Relaxed point defects in RbNH4Cd2F6 (Pmn21)

Each is one defect in a periodic cell, named by the atoms that it adds and removes. Nearby atoms may have rearranged, and its site needn't be the most stable one. Unless it was free, the lattice is the bulk crystal's, which may come from another functional.

One F vacancy (Cd16F47H32N8Rb8, charge +1), loosely relaxed in r2SCAN+rVV10:
111
Lattice="0 -12.2415 0 0 0 12.3076 -8.8765 -6.1207 6.1538" pbc="T T T"
N -0.002 -7.528 0.006
N -0.007 -1.429 0.015
F -0.004 -4.69 0.075
H -0.006 -7.699 1.027
H -0.003 -1.585 1.037
F -2.396 -9.449 1.79
F -2.402 -3.321 1.78
H -3.599 -10.398 2.641
H -3.564 -4.26 2.688
F 0.001 -7.753 2.78
Rb -0.056 -10.685 3.003
Rb -0.057 -4.638 3.014
Cd -2.216 -13.768 3.062
N -4.438 -10.817 3.077
Cd -2.215 -7.649 3.065
F -4.445 -7.514 3.12
N -4.396 -4.687 3.134
F -4.442 -13.644 3.157
H -4.434 -10.642 4.1
H -4.377 -4.534 4.159
F -2.1 -12.048 4.405
F -2.133 -5.945 4.424
F -6.822 -14.979 4.911
F -2.027 -8.898 4.884
F -6.821 -8.85 4.9
F -2.056 -2.806 4.857
H -8.029 -14.067 5.735
H -8.046 -7.978 5.726
H -0.841 -7.945 5.715
H -0.886 -1.896 5.741
F -4.431 -10.594 5.836
F -4.443 -4.505 5.89
Cd -6.655 -16.825 6.14
Rb -4.403 -13.772 6.123
Cd -6.654 -10.727 6.093
Cd -2.208 -10.71 6.129
Rb -4.438 -7.624 6.06
Cd -2.215 -4.602 6.144
H -0.058 -0.449 6.05
F -8.871 -16.961 6.227
N -0.052 -1.473 6.187
H -0.056 -1.636 7.21
F -6.539 -12.47 7.423
F -2.28 -12.419 7.487
F -2.378 -6.328 7.483
F -6.55 -6.226 7.658
F -2.376 -3.326 7.946
F -6.506 -15.603 7.986
F -6.482 -9.566 7.967
F -2.392 -9.463 7.956
H -5.257 -10.488 8.78
H -3.571 -10.445 8.79
H -5.254 -4.214 8.759
H -3.57 -4.223 8.774
F -0.011 -7.749 8.899
F -8.828 -7.676 9.007
H -4.388 -11.9 9.108
H -4.407 -5.666 9.054
Cd -6.66 -13.752 9.199
N -4.407 -10.874 9.225
Cd -6.645 -7.763 9.162
Cd -2.236 -7.645 9.216
N -4.417 -4.645 9.2
Rb -0.033 -4.569 9.191
Cd -2.21 -1.526 9.215
F -4.436 -13.688 9.319
Rb -0.044 -10.688 9.264
F -4.494 -7.461 9.438
H -4.418 -10.688 10.245
H -4.411 -4.479 10.222
F -6.783 -12.018 10.532
F -2.143 -5.912 10.546
F -2.132 -12.057 10.571
F -6.824 -15.115 10.988
F -2.028 -8.914 11.018
F -2.07 -2.772 11.047
F -6.774 -8.765 11.094
H -8.036 -14.072 11.865
H -8.076 -8.011 11.926
H -0.838 -7.954 11.875
H -0.855 -1.853 11.904
F -4.442 -10.626 11.987
F -4.502 -4.579 11.961
F -8.81 -17.032 12.196
H -8.861 -12.627 12.16
H -0.007 -6.504 12.179
H -0.012 -0.406 12.178
N -8.872 -13.65 12.3
Rb -4.394 -13.732 12.267
Cd -6.654 -10.7 12.277
Cd -2.224 -10.718 12.291
Cd -2.237 -4.595 12.281
Cd -6.652 -16.766 12.397
F -8.869 -10.809 12.374
Rb -4.339 -7.737 12.373
H -8.87 -13.813 13.327
F -6.575 -6.397 13.468
F -6.548 -12.481 13.573
F -2.282 -12.432 13.646
F -2.3 -6.281 13.663
F -6.483 -9.457 14.1
F -6.51 -15.631 14.249
H -5.283 -10.398 14.955
H -5.25 -4.257 15.047
F -8.871 -7.733 15.097
H -4.439 -11.842 15.254
Cd -6.663 -7.63 15.338
H -4.4 -5.709 15.289
Cd -6.67 -13.732 15.377
F -6.792 -11.97 16.63
F -6.747 -5.912 16.702

One F vacancy (Cd16F47H32N8Rb8, charge -1), loosely relaxed in r2SCAN+rVV10:
111
Lattice="0 -12.2415 0 0 0 12.3076 -8.8765 -6.1207 6.1538" pbc="T T T"
N -0.001 -7.534 0.004
F 0 -4.708 0.114
F -0.011 -10.807 0.154
H 0 -7.697 1.028
F -2.463 -9.434 1.775
F -2.35 -3.353 1.811
H -3.621 -10.395 2.642
H -3.605 -4.272 2.618
F -0.012 -7.771 2.75
Rb -0.169 -10.601 2.991
Cd -2.192 -1.517 3.037
Cd -2.225 -7.607 3.066
F -4.424 -13.657 3.177
F -4.44 -7.513 3.236
H -4.514 -4.481 4.027
H -4.443 -10.657 4.106
F -1.981 -5.825 4.304
F -2.18 -12.009 4.353
F -6.86 -8.952 4.834
F -6.843 -15.045 4.909
F -2.062 -8.883 4.88
F -2.082 -2.772 4.877
H -8.039 -14.084 5.727
F -4.433 -10.638 5.844
H -8.011 -7.98 5.751
H -0.833 -8.012 5.75
F -4.438 -4.496 5.821
H -0.926 -1.916 5.794
Rb -4.459 -13.789 6.119
Cd -2.215 -10.726 6.132
Cd -2.221 -4.619 6.113
H -0.062 -0.485 6.094
F -0.013 -10.91 6.181
Cd -6.653 -10.714 6.192
N -8.827 -7.547 6.218
Cd -6.656 -4.619 6.18
N -0.075 -1.512 6.227
Rb -4.557 -7.741 6.284
F -0.004 -4.747 6.296
H -8.763 -7.683 7.246
H -0.068 -1.686 7.249
F -2.366 -6.366 7.423
F -6.538 -12.471 7.515
F -2.369 -12.476 7.455
F -6.572 -6.312 7.555
F -6.441 -9.379 7.94
F -2.31 -3.31 7.927
F -6.414 -15.589 7.974
F -2.37 -9.472 7.958
H -3.617 -10.364 8.804
H -5.308 -10.24 8.771
H -5.154 -4.24 8.765
H -3.464 -4.23 8.751
F -0.005 -7.762 8.939
F -8.854 -7.634 8.972
F -0.003 -1.655 8.964
H -4.543 -11.754 9.059
H -4.304 -5.683 9.054
Cd -2.225 -13.745 9.247
N -4.493 -10.736 9.212
Rb -8.741 -10.526 9.227
Cd -2.223 -7.643 9.22
N -4.304 -4.657 9.188
Cd -6.669 -13.809 9.26
F -4.429 -7.484 9.332
F -4.439 -13.639 9.39
Cd -6.698 -7.003 9.716
H -4.491 -10.589 10.237
H -4.303 -4.494 10.214
F -1.978 -11.925 10.44
F -2 -5.861 10.489
F -6.817 -12.096 10.602
F -6.879 -15.14 11.021
F -6.91 -8.937 11.023
F -2.079 -8.846 11.08
F -2.049 -2.719 11.093
Cd -6.661 -5.116 11.676
H -8.028 -14.231 11.913
H -8.119 -8.062 11.933
H -0.849 -7.95 11.886
F -4.408 -4.52 11.944
F -4.443 -10.644 11.979
H -0.815 -1.849 11.988
H -8.801 -12.729 12.167
N -8.848 -13.746 12.33
Cd -6.656 -10.716 12.289
Cd -2.228 -10.724 12.251
Cd -2.219 -4.603 12.28
Rb -4.568 -13.933 12.355
Rb -4.42 -7.77 12.382
H -8.861 -13.889 13.356
F -2.397 -12.469 13.57
F -2.359 -6.361 13.579
F -6.561 -12.381 13.706
F -6.563 -6.255 13.666
F -6.432 -15.56 14.03
F -6.44 -9.425 14.089
H -5.297 -4.227 14.82
H -5.3 -10.412 14.965
Rb -8.732 -16.845 15.168
H -4.489 -5.686 15.198
H -4.442 -11.849 15.256
N -4.48 -4.663 15.317
Cd -6.655 -13.817 15.365
N -4.453 -10.825 15.391
Rb -8.79 -10.698 15.36
Cd -6.657 -7.625 15.366
F -6.748 -12.099 16.769
F -6.806 -5.945 16.758
H -8.871 -12.632 18.326
H -8.833 -6.528 18.362

One F vacancy (Cd16F47H32N8Rb8, atomic moments summing to 0.5 μB), relaxed in r2SCAN+rVV10:
111
Lattice="0 -12.2415 0 0 0 12.3076 -8.8765 -6.1207 6.1538" pbc="T T T"
F -2.418 -9.468 1.797
F -2.386 -3.348 1.798
H -3.605 -4.272 2.622
H -3.6 -10.428 2.653
Rb -0.08 -10.658 3.002
F -4.441 -13.69 3.15
N -4.44 -10.843 3.092
Cd -2.212 -7.645 3.059
Cd -2.214 -1.53 3.051
F -4.434 -7.528 3.173
H -4.437 -10.665 4.112
H -4.472 -4.5 4.062
F -2.145 -12.021 4.371
F -2.077 -5.898 4.366
F -6.843 -15.049 4.844
F -6.838 -8.896 4.887
F -2.051 -8.886 4.889
F -2.068 -2.78 4.879
H -8.01 -14.066 5.709
H -8.025 -7.962 5.743
H -0.84 -7.968 5.72
F -4.438 -4.488 5.824
H -0.889 -1.908 5.762
F -4.442 -10.59 5.858
Rb -4.466 -13.768 6.104
N -8.851 -13.65 6.146
Cd -2.226 -10.714 6.133
Cd -6.651 -4.597 6.131
Cd -2.223 -4.609 6.125
H -0.068 -0.454 6.059
F 0 -10.895 6.162
Cd -6.647 -10.678 6.178
Rb -4.486 -7.663 6.165
N -8.861 -7.539 6.186
N -0.056 -1.477 6.203
F -8.873 -16.948 6.262
F -8.863 -10.805 6.259
H -8.854 -13.825 7.168
H -8.845 -7.707 7.208
H -0.056 -1.634 7.228
F -2.346 -12.458 7.456
F -6.527 -12.411 7.502
F -2.356 -6.345 7.456
F -6.533 -6.25 7.569
F -6.453 -15.565 7.94
F -2.385 -9.476 7.967
F -6.481 -9.325 8.006
F -2.35 -3.341 7.952
H -3.606 -10.387 8.797
H -5.293 -10.339 8.806
H -5.225 -4.239 8.758
H -3.539 -4.241 8.761
F -8.875 -13.89 8.905
F -0.001 -1.638 8.948
F -8.863 -7.69 8.975
H -4.477 -11.814 9.079
H -4.379 -5.685 9.064
Cd -6.661 -13.766 9.219
Cd -2.221 -13.758 9.22
N -4.458 -10.792 9.225
Rb -8.853 -10.661 9.199
Cd -2.207 -7.651 9.214
N -4.384 -4.661 9.195
F -4.439 -13.65 9.342
Cd -6.661 -7.458 9.398
F -4.425 -7.484 9.398
H -4.449 -10.638 10.25
H -4.377 -4.489 10.217
F -2.071 -11.994 10.501
F -2.043 -5.9 10.524
F -6.795 -12.041 10.556
F -6.855 -15.093 10.985
F -2.022 -8.885 11.048
F -6.821 -8.861 11.11
F -2.043 -2.748 11.058
H -8.032 -14.125 11.873
H -8.079 -8.013 11.942
H -0.816 -7.95 11.866
F -4.418 -4.535 11.949
H -0.833 -1.839 11.917
F -4.435 -10.636 11.99
Cd -6.646 -4.791 12.075
H -8.848 -12.66 12.163
Rb -4.468 -13.84 12.295
N -8.865 -13.683 12.302
Cd -6.651 -10.724 12.296
Cd -2.218 -10.724 12.271
Cd -2.207 -4.596 12.278
F -8.876 -10.836 12.411
Rb -4.362 -7.752 12.368
H -8.865 -13.85 13.325
F -6.544 -12.459 13.625
F -2.338 -12.458 13.605
F -6.553 -6.39 13.576
F -2.303 -6.328 13.617
F -6.486 -15.646 13.962
F -6.466 -9.492 14.134
H -5.291 -4.286 14.883
H -5.284 -10.424 14.967
F -8.869 -13.891 15.057
H -4.443 -5.715 15.24
Rb -8.837 -16.834 15.299
Cd -6.654 -13.828 15.323
H -4.443 -11.868 15.272
Rb -8.825 -10.714 15.37
Cd -6.657 -7.657 15.365
N -4.455 -4.689 15.351
F -6.743 -12.088 16.742
F -6.774 -5.933 16.711
H -8.852 -12.626 18.323
H -8.864 -6.516 18.355
